Relaxed point defects in Tl2MgCl8 (C2/m)

Each is one defect in a periodic cell, named by the atoms that it adds and removes. Nearby atoms may have rearranged, and its site needn't be the most stable one. Unless it was free, the lattice is the bulk crystal's, which may come from another functional.

Cl in place of one Mg atom (Cl41Mg4Tl10, charge +3), relaxed in r2SCAN+rVV10:
55
Lattice="-8.0947 3.903 5.9857 -10.4675 0 -5.9801 -6.1874 -11.7089 0.0019" pbc="T T T"
Cl -15.608 -7.869 -4.485
Cl -12.51 -6.168 -4.384
Cl -12.432 -1.685 -4.333
Cl -9.482 -0.047 -4.282
Mg -11.377 -7.923 -2.968
Cl -11.549 -0.031 -3.01
Cl -13.484 0.017 -1.766
Cl -4.38 -2.091 -1.685
Cl -16.739 -10.051 -1.648
Cl -10.387 -6.062 -1.571
Cl -16.519 -5.471 -1.561
Cl -19.672 -3.875 -1.552
Cl -10.528 -1.671 -1.559
Cl -16.363 2.056 -1.572
Cl -10.363 -9.681 -1.497
Cl -13.424 -7.874 -1.52
Cl -19.486 -7.833 -1.51
Cl -7.419 -3.904 -1.538
Cl -16.81 -1.847 -1.515
Cl -7.366 0.069 -1.476
Cl -13.422 -3.873 -1.445
Cl -7.425 -7.876 -1.297
Tl -18.347 1.74 -0.165
Tl -5.997 -9.575 -0.141
Tl -18.436 -5.834 -0.063
Tl -6.291 -1.843 -0.086
Tl -12.337 -9.885 0.02
Tl -12.304 -5.868 -0.035
Tl -6.246 -5.867 0.074
Tl -18.698 -1.915 0.089
Tl -12.509 -2.197 0.202
Tl -12.469 2.218 0.206
Cl -17.166 -7.809 1.276
Cl -11.131 -3.9 1.387
Cl -5.078 -0.084 1.411
Cl -11.491 0.004 1.432
Cl -14.539 1.755 1.443
Cl -8.152 -10.056 1.53
Cl -11.159 -7.849 1.52
Cl -20.342 -5.869 1.521
Cl -5.149 -3.801 1.511
Cl -8.23 -2.029 1.476
Cl -14.557 -1.711 1.461
Cl -14.158 -5.982 1.616
Cl -8.158 -5.64 1.603
Cl -17.449 -3.862 1.571
Cl -17.631 0.087 1.574
Cl -8.049 2.095 1.624
Mg -13.148 -7.838 2.96
Mg -7.183 -3.737 2.975
Mg -13.526 -0.007 3.006
Cl -12.499 -1.833 4.403
Cl -12.077 -6.18 4.541
Cl -15.152 -7.854 4.574
Cl -9.521 0.116 4.843

Cl in place of one Mg atom (Cl41Mg4Tl10, charge -1), loosely relaxed in r2SCAN+rVV10:
55
Lattice="-8.0947 3.903 5.9857 -10.4675 0 -5.9801 -6.1874 -11.7089 0.0019" pbc="T T T"
Cl -12.567 -2.455 -4.94
Cl -15.51 -7.749 -4.517
Cl -12.372 -5.974 -4.461
Cl -9.576 -0.114 -4.387
Cl -12.961 -1.202 -3.26
Mg -11.405 -7.751 -2.978
Cl -16.447 2.143 -1.659
Cl -10.457 -9.557 -1.552
Cl -7.219 -3.873 -1.596
Cl -4.294 -1.98 -1.565
Cl -16.517 -9.784 -1.525
Cl -7.194 -7.761 -1.528
Cl -13.447 -7.732 -1.55
Cl -10.412 -5.987 -1.514
Cl -16.613 -5.652 -1.533
Cl -19.618 -3.859 -1.533
Cl -16.564 -2.119 -1.542
Cl -7.386 0.038 -1.482
Cl -19.669 -7.723 -1.438
Cl -13.502 -3.917 -1.319
Cl -10.284 -1.998 -1.317
Cl -13.582 0.023 -1.291
Tl -12.449 -9.788 -0.054
Tl -12.204 2.08 -0.07
Tl -6.155 -5.962 -0.037
Tl -18.557 -5.923 0.023
Tl -18.507 -1.842 -0.006
Tl -6.275 -1.831 -0.04
Tl -18.272 1.94 0.017
Tl -12.342 -5.72 0.076
Tl -12.216 -2.008 0.072
Tl -6.292 -9.713 0.157
Cl -8.306 -9.638 1.421
Cl -17.324 -0.004 1.449
Cl -5.167 0.065 1.381
Cl -17.446 -7.704 1.518
Cl -20.522 -5.603 1.539
Cl -8.122 -5.649 1.482
Cl -5.147 -3.848 1.531
Cl -14.196 1.843 1.462
Cl -8.161 2.166 1.539
Cl -11.321 -7.769 1.551
Cl -14.34 -6.017 1.583
Cl -11.273 -3.973 1.638
Cl -17.465 -3.862 1.558
Cl -8.158 -2.093 1.572
Cl -14.174 -1.792 1.612
Cl -11.19 0.075 1.628
Mg -13.342 -7.772 3.018
Mg -7.143 -3.897 2.978
Mg -13.248 0.079 2.978
Cl -15.34 -7.925 4.48
Cl -12.234 -1.635 4.526
Cl -9.004 0.061 4.486
Cl -12.427 -6.054 4.605

Cl in place of one Mg atom (Cl41Mg4Tl10, charge -2, atomic moments summing to 0.8 μB), loosely relaxed in r2SCAN+rVV10:
55
Lattice="-8.0947 3.903 5.9857 -10.4675 0 -5.9801 -6.1874 -11.7089 0.0019" pbc="T T T"
Cl -12.551 -2.556 -5.065
Cl -15.529 -7.736 -4.5
Cl -12.429 -6.04 -4.459
Cl -9.382 0.224 -4.249
Cl -12.921 -1.337 -3.473
Mg -11.438 -7.766 -2.986
Mg -17.609 -3.892 -2.972
Cl -13.472 -7.745 -1.552
Cl -7.228 -3.875 -1.559
Cl -4.31 -1.992 -1.586
Cl -16.553 -9.718 -1.46
Cl -10.481 -9.559 -1.541
Cl -7.225 -7.743 -1.519
Cl -10.43 -6.004 -1.536
Cl -16.609 -5.671 -1.528
Cl -19.616 -3.878 -1.517
Cl -16.555 -2.158 -1.523
Cl -7.39 0.03 -1.453
Cl -19.704 -7.685 -1.418
Cl -13.503 -3.915 -1.368
Cl -10.275 -1.988 -1.37
Cl -13.551 0.019 -1.306
Tl -12.31 2.059 -0.073
Tl -12.462 -9.778 -0.03
Tl -6.175 -5.993 -0.013
Tl -18.556 -5.923 0.049
Tl -12.233 -1.952 0.002
Tl -18.548 -1.786 -0.009
Tl -6.263 -1.838 -0.024
Tl -12.365 -5.693 0.055
Tl -6.291 -9.765 0.159
Tl -17.901 1.967 0.189
Cl -8.32 -9.591 1.434
Cl -5.157 0.064 1.383
Cl -17.506 -7.738 1.546
Cl -11.332 -7.699 1.491
Cl -8.143 -5.628 1.507
Cl -5.157 -3.859 1.537
Cl -14.279 1.835 1.508
Cl -8.186 2.207 1.524
Cl -14.356 -5.998 1.573
Cl -20.549 -5.635 1.558
Cl -17.501 -3.912 1.558
Cl -11.269 -3.931 1.58
Cl -8.154 -2.09 1.585
Cl -14.16 -1.824 1.6
Cl -17.281 -0.304 1.639
Cl -11.226 0.088 1.631
Mg -13.328 -7.742 3.043
Mg -13.281 0.051 2.982
Cl -5.844 2.165 4.089
Cl -15.301 -7.84 4.485
Cl -12.26 -1.643 4.531
Cl -9.057 -0.017 4.481
Cl -12.411 -5.971 4.555

Cl in place of one Tl atom (Cl41Mg5Tl9, charge +2), relaxed in r2SCAN+rVV10:
55
Lattice="-8.0947 3.903 5.9857 -10.4675 0 -5.9801 -6.1874 -11.7089 0.0019" pbc="T T T"
Cl -13.661 -6.469 -5.453
Cl -9.397 0.26 -4.47
Cl -12.416 -1.705 -4.352
Cl -12.446 -5.883 -3.966
Mg -17.508 -3.966 -3.021
Mg -11.349 0.072 -2.903
Mg -11.355 -7.975 -2.793
Cl -16.344 -2.086 -1.827
Cl -7.494 -3.892 -1.71
Cl -4.337 -2.365 -1.558
Cl -13.42 0.085 -1.587
Cl -19.701 -7.748 -1.467
Cl -10.511 -6.019 -1.523
Cl -16.526 -5.655 -1.473
Cl -19.444 -3.827 -1.492
Cl -10.389 -1.756 -1.533
Cl -7.275 0.01 -1.502
Cl -16.558 -9.893 -1.406
Cl -10.377 -9.655 -1.37
Cl -13.458 -7.879 -1.442
Cl -13.493 -3.945 -1.425
Cl -16.736 2.076 -1.427
Cl -7.257 -8.28 -1.1
Tl -6.52 -5.738 -0.213
Tl -18.853 1.832 -0.152
Tl -12.384 -2.039 -0.052
Tl -18.081 -1.847 -0.112
Tl -18.522 -5.974 -0.007
Tl -6.207 -1.792 -0.032
Tl -12.395 2.066 0.002
Tl -12.399 -9.866 0.101
Tl -12.472 -5.798 0.106
Cl -6.144 -9.765 0.203
Cl -14.491 -1.71 1.283
Cl -5.161 -4.033 1.382
Cl -8.138 -2.286 1.444
Cl -17.486 -7.782 1.493
Cl -11.305 -3.895 1.455
Cl -17.595 0.024 1.48
Cl -5.024 -0.043 1.451
Cl -14.406 1.889 1.471
Cl -14.423 -6.038 1.642
Cl -8.081 -5.94 1.617
Cl -20.443 -5.607 1.572
Cl -17.496 -3.752 1.582
Cl -11.415 -0.053 1.566
Cl -8.176 1.996 1.577
Cl -7.955 -9.752 1.652
Cl -11.411 -7.772 1.676
Mg -13.552 0.011 2.802
Mg -13.513 -7.882 3.064
Cl -12.829 -2.151 4.136
Cl -15.601 -8.112 4.296
Cl -12.516 -6.03 4.672
Cl -9.336 -0.341 4.709

Cl in place of one Tl atom (Cl41Mg5Tl9, charge -2), loosely relaxed in r2SCAN+rVV10:
55
Lattice="-8.0947 3.903 5.9857 -10.4675 0 -5.9801 -6.1874 -11.7089 0.0019" pbc="T T T"
Cl -12.373 -6.025 -4.462
Cl -12.424 -1.807 -4.39
Cl -15.387 -7.364 -4.19
Cl -9.237 -0.443 -4.193
Mg -11.415 -7.778 -2.975
Mg -11.314 -0.02 -3.043
Cl -7.474 -7.307 -1.835
Cl -19.655 -3.905 -1.556
Cl -7.254 -3.8 -1.554
Cl -4.215 -2.08 -1.554
Cl -13.386 0.028 -1.593
Cl -16.563 2.138 -1.564
Cl -16.55 -9.948 -1.499
Cl -10.355 -9.508 -1.488
Cl -19.695 -7.823 -1.45
Cl -13.435 -7.841 -1.541
Cl -10.503 -5.967 -1.482
Cl -16.672 -5.703 -1.524
Cl -16.591 -2.187 -1.547
Cl -13.54 -3.901 -1.419
Cl -10.429 -1.832 -1.441
Cl -7.229 -0.009 -1.448
Tl -12.302 -9.874 0.016
Cl -6.282 -9.828 0.022
Tl -6.195 -6.412 -0.01
Tl -18.625 -5.928 -0.009
Tl -12.456 -5.777 0.04
Tl -12.372 -2.033 0.034
Tl -18.524 -1.852 -0.011
Tl -6.188 -1.95 0.009
Tl -18.545 1.969 0.01
Tl -12.342 2.014 -0.017
Cl -17.476 -7.794 1.435
Cl -17.411 -0.029 1.41
Cl -5.012 -0.032 1.431
Cl -7.967 -9.885 1.539
Cl -14.44 -6.085 1.501
Cl -8.181 -5.642 1.472
Cl -17.502 -3.935 1.548
Cl -11.351 -3.934 1.53
Cl -5.149 -3.846 1.533
Cl -14.321 -1.732 1.496
Cl -14.287 1.768 1.505
Cl -8.092 2.049 1.474
Cl -11.371 -7.757 1.614
Cl -20.536 -5.68 1.568
Cl -8.165 -2.057 1.58
Cl -11.287 0.011 1.582
Mg -7.166 -3.937 2.914
Mg -13.447 -7.823 3.062
Mg -13.323 0.007 3.07
Cl -9.325 3.422 4.205
Cl -12.641 -5.961 4.5
Cl -12.321 -1.737 4.479
Cl -9.159 -0.027 4.559

Cl in place of one Tl atom (Cl41Mg5Tl9, charge +1, atomic moments summing to 0.8 μB), loosely relaxed in r2SCAN+rVV10:
55
Lattice="-8.0947 3.903 5.9857 -10.4675 0 -5.9801 -6.1874 -11.7089 0.0019" pbc="T T T"
Cl -13.645 -6.059 -5.72
Cl -18.281 -9.782 -4.39
Cl -12.425 -1.785 -4.371
Cl -9.293 -0.204 -4.302
Cl -12.238 -5.767 -4.148
Mg -17.635 -3.963 -2.981
Mg -11.332 -0.014 -2.965
Mg -11.346 -7.909 -2.858
Cl -16.373 -2.171 -1.763
Cl -7.461 -3.834 -1.698
Cl -13.399 0.023 -1.554
Cl -10.429 -9.681 -1.465
Cl -13.446 -7.823 -1.53
Cl -10.477 -6.007 -1.507
Cl -16.61 -5.703 -1.484
Cl -10.407 -1.826 -1.473
Cl -7.26 -0.043 -1.479
Cl -16.619 2.145 -1.518
Cl -16.546 -9.96 -1.416
Cl -19.717 -7.804 -1.406
Cl -13.514 -3.951 -1.4
Cl -19.525 -3.793 -1.443
Cl -4.286 -2.389 -1.444
Cl -7.632 -7.899 -1.347
Tl -6.897 -5.848 -0.219
Tl -18.158 -1.824 -0.078
Tl -12.407 -9.869 0.043
Tl -18.576 -5.973 0.021
Tl -12.382 -2.053 -0.002
Tl -6.221 -1.84 0.035
Tl -18.635 1.961 -0.026
Tl -12.352 2.022 0.016
Cl -6.06 -9.753 0.127
Tl -12.465 -5.805 0.085
Cl -5.386 -4.151 1.365
Cl -17.396 0.034 1.435
Cl -17.514 -7.784 1.511
Cl -20.531 -5.519 1.522
Cl -11.325 -3.93 1.496
Cl -8.196 -2.207 1.502
Cl -14.397 -1.79 1.473
Cl -5.044 -0.036 1.451
Cl -14.332 1.822 1.513
Cl -8.171 2.022 1.515
Cl -11.401 -7.79 1.607
Cl -14.424 -6.052 1.612
Cl -17.476 -3.815 1.559
Cl -11.351 -0.07 1.622
Cl -8.336 -5.859 1.765
Mg -13.442 0.002 2.908
Mg -13.493 -7.87 3.053
Cl -9.36 3.535 4.284
Cl -12.811 -2.19 4.358
Cl -12.529 -5.981 4.594
Cl -9.1 -0.154 4.599

Cl in place of one Tl atom (Cl41Mg5Tl9, charge -1, atomic moments summing to 0.8 μB), loosely relaxed in r2SCAN+rVV10:
55
Lattice="-8.0947 3.903 5.9857 -10.4675 0 -5.9801 -6.1874 -11.7089 0.0019" pbc="T T T"
Cl -15.525 -7.732 -4.558
Cl -12.44 -6.067 -4.458
Cl -12.418 -1.819 -4.386
Cl -9.221 -0.447 -4.167
Mg -11.431 -7.812 -2.975
Mg -11.296 -0.084 -2.991
Cl -7.488 -7.395 -1.823
Cl -16.64 -5.727 -1.56
Cl -19.661 -3.925 -1.556
Cl -7.249 -3.773 -1.571
Cl -13.382 0.028 -1.598
Cl -16.555 -9.95 -1.536
Cl -10.398 -9.526 -1.463
Cl -19.672 -7.813 -1.458
Cl -13.474 -7.837 -1.548
Cl -10.515 -5.987 -1.499
Cl -16.623 -2.182 -1.544
Cl -4.202 -2.053 -1.531
Cl -16.569 2.163 -1.533
Cl -13.556 -3.888 -1.418
Cl -10.431 -1.865 -1.417
Cl -7.263 0.01 -1.404
Tl -6.311 -6.108 -0.153
Tl -12.356 -9.843 0.045
Cl -6.173 -9.786 0.048
Tl -18.583 -5.945 0
Tl -12.462 -5.767 0.021
Tl -12.389 -2.042 0.049
Tl -18.59 -1.875 -0.026
Tl -6.149 -1.894 0.032
Tl -12.334 2.018 -0.028
Tl -18.501 1.92 0.073
Cl -17.436 -7.812 1.429
Cl -17.446 -0.1 1.441
Cl -7.905 -9.929 1.471
Cl -14.405 -6.051 1.544
Cl -8.184 -5.676 1.502
Cl -5.157 -3.96 1.497
Cl -17.521 -3.941 1.528
Cl -11.342 -3.941 1.523
Cl -14.326 -1.715 1.518
Cl -5.022 0.001 1.47
Cl -14.279 1.796 1.503
Cl -8.134 2.088 1.543
Cl -11.366 -7.76 1.617
Cl -20.514 -5.728 1.572
Cl -8.131 -2.091 1.56
Cl -11.273 0.023 1.569
Mg -7.161 -3.944 2.943
Mg -13.298 0.049 3.024
Mg -13.413 -7.806 3.059
Cl -15.423 -8.027 4.397
Cl -12.56 -5.904 4.54
Cl -12.319 -1.701 4.46
Cl -9.17 0.029 4.571

Mg in place of one Cl atom (Cl39Mg6Tl10, charge +1), loosely relaxed in r2SCAN+rVV10:
55
Lattice="-8.0947 3.903 5.9857 -10.4675 0 -5.9801 -6.1874 -11.7089 0.0019" pbc="T T T"
Cl -15.547 -7.878 -4.599
Cl -12.341 -6.16 -4.388
Cl -9.337 -0.066 -4.373
Cl -12.454 -1.796 -4.29
Cl -15.452 -4.047 -4.23
Mg -17.6 -3.979 -2.896
Mg -11.422 -0.023 -2.867
Mg -11.232 -7.603 -2.618
Cl -10.475 -9.578 -1.678
Cl -16.452 -9.89 -1.581
Cl -13.439 -7.512 -1.56
Cl -7.304 -7.757 -1.51
Cl -16.576 -5.772 -1.471
Cl -19.609 -4.009 -1.452
Cl -16.599 -2.167 -1.451
Cl -4.317 -1.901 -1.536
Cl -19.639 -7.861 -1.403
Cl -10.329 -5.752 -1.368
Cl -7.188 -3.741 -1.367
Cl -10.391 -1.701 -1.361
Cl -13.374 0.111 -1.373
Cl -16.578 2.147 -1.377
Cl -13.482 -3.861 -1.235
Tl -13.151 -10.46 -0.68
Tl -6.401 -9.607 -0.011
Tl -6.223 -5.925 0.005
Tl -18.736 1.781 0.022
Mg -21.622 -7.851 0.065
Tl -18.532 -1.89 0.068
Tl -12.118 2.005 0.074
Tl -18.421 -5.861 0.178
Tl -12.351 -5.836 0.19
Tl -12.356 -2.073 0.18
Tl -5.809 -1.933 0.474
Cl -20.639 -6.014 1.403
Cl -17.399 -7.812 1.528
Cl -17.473 0.063 1.488
Cl -14.344 2.035 1.48
Cl -11.367 -7.773 1.596
Cl -8.106 -5.739 1.594
Cl -17.455 -3.888 1.633
Cl -8.047 -2.179 1.595
Cl -14.351 -1.584 1.644
Cl -5.04 0.065 1.605
Cl -8.169 -9.971 1.676
Cl -14.389 -5.946 1.705
Cl -11.292 -3.857 1.666
Cl -11.318 0.084 1.695
Cl -8.348 2.025 1.798
Mg -13.439 -7.917 2.832
Mg -13.346 0.094 3.143
Cl -9.233 -0.061 4.549
Cl -15.365 -7.819 4.584
Cl -12.344 -6.171 4.579
Cl -12.315 -1.677 4.564

Mg in place of one Cl atom (Cl39Mg6Tl10, charge +3), relaxed in r2SCAN+rVV10:
55
Lattice="-8.0947 3.903 5.9857 -10.4675 0 -5.9801 -6.1874 -11.7089 0.0019" pbc="T T T"
Cl -15.636 -7.794 -4.662
Cl -12.511 -6.204 -4.484
Cl -12.358 -1.715 -4.5
Mg -11.47 -7.863 -2.979
Mg -5.252 0.007 -2.972
Mg -11.647 0.019 -2.913
Cl -16.616 -9.921 -1.685
Cl -7.377 -7.644 -1.66
Cl -10.477 -9.83 -1.584
Cl -16.593 -5.755 -1.639
Cl -19.725 -4.018 -1.561
Cl -7.312 -3.718 -1.55
Cl -4.314 -1.876 -1.591
Cl -13.462 -7.963 -1.511
Cl -19.709 -7.834 -1.465
Cl -10.476 -6.147 -1.5
Cl -13.533 -3.911 -1.468
Cl -16.699 -2.188 -1.479
Cl -10.544 -1.686 -1.52
Cl -7.293 0.026 -1.513
Cl -13.628 0.091 -1.542
Cl -16.636 2.187 -1.364
Tl -6.373 -9.469 -0.269
Tl -18.726 1.664 -0.204
Tl -18.55 -5.917 -0.144
Tl -12.382 1.991 -0.134
Tl -6.239 -5.853 -0.047
Tl -12.417 -5.752 -0.007
Tl -12.488 -2.067 0.015
Tl -18.641 -1.963 0.03
Tl -6.3 -1.891 0.142
Tl -12.447 -9.777 0.16
Cl -8.094 -9.971 1.435
Cl -8.192 -5.64 1.444
Cl -17.61 -0.035 1.434
Cl -17.518 -7.828 1.501
Cl -14.345 -6.086 1.519
Cl -17.563 -4.075 1.54
Cl -11.362 -3.872 1.466
Cl -5.14 -3.824 1.54
Cl -14.444 -1.602 1.469
Cl -5.12 0.002 1.451
Cl -11.413 0.152 1.505
Cl -11.303 -7.863 1.583
Cl -20.516 -5.95 1.601
Cl -8.273 -2.084 1.606
Cl -14.359 2.062 1.607
Cl -8.215 2.044 1.671
Mg -13.344 -7.814 3.02
Mg -7.203 -3.921 2.976
Mg -13.415 0.075 2.97
Cl -15.403 -7.811 4.419
Cl -12.394 -1.633 4.429
Cl -12.367 -6.073 4.543
Cl -9.356 -0.148 4.453

Mg in place of one Cl atom (Cl39Mg6Tl10, charge -1), relaxed in r2SCAN+rVV10:
55
Lattice="-8.0947 3.903 5.9857 -10.4675 0 -5.9801 -6.1874 -11.7089 0.0019" pbc="T T T"
Cl -15.722 -7.705 -4.527
Cl -12.646 -6.242 -4.468
Cl -12.764 -1.912 -4.531
Cl -15.914 -11.065 -3.852
Mg -11.961 -0.213 -3.269
Mg -11.64 -7.887 -2.998
Mg -5.444 -0.067 -3.031
Mg -17.672 -3.921 -2.883
Cl -16.573 -5.757 -1.569
Cl -4.336 -1.841 -1.561
Cl -10.52 -1.569 -1.588
Cl -10.619 -9.813 -1.523
Cl -13.598 -7.927 -1.473
Cl -7.431 -7.76 -1.47
Cl -10.602 -6.206 -1.514
Cl -19.733 -3.96 -1.502
Cl -13.505 -3.796 -1.492
Cl -19.704 -7.754 -1.369
Cl -7.323 -3.732 -1.449
Cl -16.671 -2.247 -1.401
Cl -13.456 0.177 -1.432
Cl -7.352 0.038 -1.348
Tl -17.197 -9.538 -0.771
Tl -18.66 -5.968 -0.086
Tl -6.323 -5.914 -0.05
Tl -12.523 -5.615 -0.022
Tl -12.432 -1.82 0.011
Tl -6.386 -9.669 0.071
Tl -18.719 -1.722 0.056
Tl -6.211 -1.919 0.213
Tl -12.477 -9.715 0.282
Tl -17.924 1.872 0.397
Cl -11.314 -3.791 1.39
Cl -11.394 -7.63 1.47
Cl -8.236 -5.603 1.528
Cl -17.736 -4.157 1.548
Cl -14.403 -1.715 1.548
Cl -5.192 0.031 1.533
Cl -8.444 -9.79 1.581
Cl -14.399 -5.969 1.574
Cl -5.184 -3.89 1.601
Cl -11.386 0.07 1.609
Cl -8.396 2.212 1.561
Cl -17.637 -7.694 1.689
Cl -20.727 -5.937 1.711
Cl -8.218 -2.079 1.671
Cl -14.528 2.029 1.733
Cl -17.482 -0.672 1.916
Mg -13.474 0.165 2.877
Mg -13.369 -7.726 3.141
Cl -5.923 2.167 3.93
Cl -15.392 -7.656 4.518
Cl -12.466 -1.554 4.472
Cl -9.229 -0.062 4.533
Cl -12.403 -5.952 4.599

Mg in place of one Cl atom (Cl39Mg6Tl10, charge +2, atomic moments summing to 0.8 μB), relaxed in r2SCAN+rVV10:
55
Lattice="-8.0947 3.903 5.9857 -10.4675 0 -5.9801 -6.1874 -11.7089 0.0019" pbc="T T T"
Cl -15.533 -7.885 -4.589
Cl -12.385 -6.125 -4.439
Cl -9.347 -0.066 -4.387
Cl -15.474 -4.037 -4.256
Cl -12.467 -1.792 -4.273
Mg -17.594 -3.99 -2.901
Mg -11.416 -0.018 -2.85
Mg -11.304 -7.569 -2.74
Cl -10.522 -9.607 -1.714
Cl -16.428 -9.914 -1.554
Cl -13.454 -7.54 -1.562
Cl -4.372 -1.88 -1.577
Cl -7.294 -7.815 -1.498
Cl -16.566 -5.777 -1.469
Cl -19.618 -4.003 -1.473
Cl -16.592 -2.188 -1.452
Cl -19.644 -7.87 -1.432
Cl -7.229 -3.776 -1.401
Cl -10.401 -1.724 -1.366
Cl -13.388 0.108 -1.389
Cl -16.594 2.142 -1.371
Cl -10.348 -5.853 -1.338
Cl -13.49 -3.848 -1.287
Tl -12.603 -9.899 -0.063
Tl -6.368 -9.629 0.033
Tl -6.214 -5.962 0
Tl -18.544 -1.902 0.03
Mg -21.6 -7.872 0.077
Tl -18.446 -5.887 0.116
Tl -18.74 1.773 0.076
Tl -12.112 2.009 0.06
Tl -12.381 -5.74 0.159
Tl -12.374 -2.037 0.151
Tl -5.902 -2.026 0.357
Cl -20.637 -6.004 1.38
Cl -14.343 2.015 1.444
Cl -17.413 -7.803 1.529
Cl -17.491 0.018 1.49
Cl -11.406 -7.851 1.592
Cl -8.103 -5.744 1.575
Cl -17.496 -3.923 1.639
Cl -11.307 -3.854 1.645
Cl -8.047 -2.162 1.588
Cl -14.365 -1.609 1.616
Cl -5.032 -0.034 1.569
Cl -8.174 -9.975 1.675
Cl -14.368 -5.985 1.678
Cl -11.323 0.089 1.7
Cl -8.319 2.039 1.78
Mg -13.439 -7.862 2.969
Mg -13.368 0.071 3.114
Cl -15.381 -7.831 4.584
Cl -12.324 -6.172 4.585
Cl -12.325 -1.674 4.554
Cl -9.23 -0.036 4.553

Mg in place of one Tl atom (Cl40Mg6Tl9, charge -1), relaxed in r2SCAN+rVV10:
55
Lattice="-8.0947 3.903 5.9857 -10.4675 0 -5.9801 -6.1874 -11.7089 0.0019" pbc="T T T"
Cl -15.562 -7.938 -4.58
Cl -12.422 -6.028 -4.452
Cl -9.403 0.037 -4.483
Cl -12.417 -1.816 -4.429
Mg -11.435 0.087 -3.082
Mg -11.427 -7.807 -2.987
Cl -4.232 -2.11 -1.552
Cl -10.427 -1.722 -1.563
Cl -13.449 0.016 -1.554
Cl -16.607 -9.901 -1.51
Cl -10.439 -9.586 -1.527
Cl -13.45 -7.807 -1.545
Cl -10.43 -6.02 -1.528
Cl -16.624 -5.692 -1.53
Cl -19.633 -3.886 -1.549
Cl -13.483 -3.905 -1.46
Cl -7.247 -3.929 -1.537
Cl -16.613 -2.131 -1.534
Cl -16.597 2.087 -1.547
Cl -7.287 -7.937 -1.399
Cl -19.694 -7.803 -1.436
Cl -7.305 0 -1.416
Tl -12.363 -9.841 0.04
Mg -6.185 -9.703 -0.003
Tl -6.19 -6.125 0
Tl -18.583 -5.931 -0.004
Tl -12.373 -5.77 0.018
Tl -12.365 -2.017 -0.036
Tl -6.18 -1.907 -0.004
Tl -18.564 -1.83 0.001
Tl -18.556 1.954 0.003
Tl -12.379 2.041 -0.006
Cl -11.25 -3.874 1.427
Cl -17.441 0.018 1.437
Cl -5.055 -0.031 1.438
Cl -8.066 -9.927 1.467
Cl -17.458 -7.79 1.453
Cl -14.331 -6.004 1.522
Cl -20.517 -5.683 1.54
Cl -8.144 -5.68 1.525
Cl -17.498 -3.892 1.549
Cl -5.127 -3.931 1.533
Cl -8.137 -2.106 1.541
Cl -14.308 -1.793 1.521
Cl -14.318 1.769 1.539
Cl -11.294 -7.789 1.554
Cl -11.298 0.002 1.555
Cl -8.115 2.166 1.565
Mg -7.144 -3.915 2.971
Mg -13.324 -0.022 3.01
Mg -13.298 -7.727 3.081
Cl -15.333 -7.775 4.482
Cl -12.399 -6.02 4.511
Cl -12.328 -1.779 4.464
Cl -9.206 0.025 4.547

Tl in place of one Cl atom (Cl39Mg5Tl11, charge +2), relaxed in r2SCAN+rVV10:
55
Lattice="-8.0947 3.903 5.9857 -10.4675 0 -5.9801 -6.1874 -11.7089 0.0019" pbc="T T T"
Cl -15.378 -7.857 -4.597
Cl -12.558 -1.954 -4.639
Cl -12.377 -6.181 -4.487
Cl -9.529 -0.065 -4.433
Cl -18.476 -9.828 -4.265
Mg -11.714 -0.248 -3.239
Mg -11.311 -7.885 -2.98
Tl -16.155 -8.845 -1.795
Cl -13.334 -7.811 -1.55
Cl -10.33 -9.644 -1.479
Cl -19.524 -7.884 -1.544
Cl -10.357 -6.048 -1.539
Cl -16.486 -5.767 -1.501
Cl -19.592 -4.045 -1.548
Cl -7.354 -3.962 -1.454
Cl -13.363 -3.845 -1.487
Cl -16.592 -2.217 -1.499
Cl -4.331 -2.103 -1.538
Cl -10.495 -1.422 -1.487
Cl -13.507 0.193 -1.536
Cl -16.582 2.133 -1.54
Cl -7.292 -7.869 -1.391
Cl -7.333 0.091 -1.355
Tl -18.601 1.774 -0.131
Tl -6.141 -9.735 -0.038
Tl -6.187 -5.955 0.003
Tl -18.487 -5.9 0.036
Tl -12.254 -5.712 0.013
Tl -12.398 -2.01 0.045
Tl -18.563 -1.908 -0.027
Tl -6.235 -1.864 0.035
Tl -12.219 -9.871 0.107
Tl -13.021 2.083 0.226
Cl -17.417 -8.028 1.23
Cl -11.192 -3.805 1.446
Cl -17.561 -0.017 1.44
Cl -14.243 -5.982 1.483
Cl -5.109 -3.952 1.541
Cl -14.384 -1.719 1.498
Cl -5.052 -0.065 1.544
Cl -11.52 0.248 1.47
Cl -8.091 2.167 1.496
Cl -11.223 -7.788 1.565
Cl -20.402 -5.878 1.595
Cl -8.074 -5.828 1.631
Cl -17.399 -3.987 1.562
Cl -8.159 -2.156 1.564
Cl -14.765 1.813 1.857
Mg -13.284 -7.771 2.969
Mg -7.117 -3.943 2.966
Mg -13.449 -0.024 3.092
Cl -15.347 -7.796 4.414
Cl -12.262 -6.041 4.446
Cl -12.358 -1.803 4.424
Cl -9.198 -0.097 4.416
